Relaxed crystal structures

Ca2CrO4 (Cmce), relaxed in r2SCAN+U:
{"group": "Cmce", "cell": {"a": 12.314, "b": 5.137, "c": 5.137}, "sites": [["Cr", "4a", 0, 0, 0], ["Ca", "8d", 0.3478, 0, 0], ["O", "8d", 0.1621, 0, 0], ["O", "8f", 0, 0.2983, 0.2017]]}
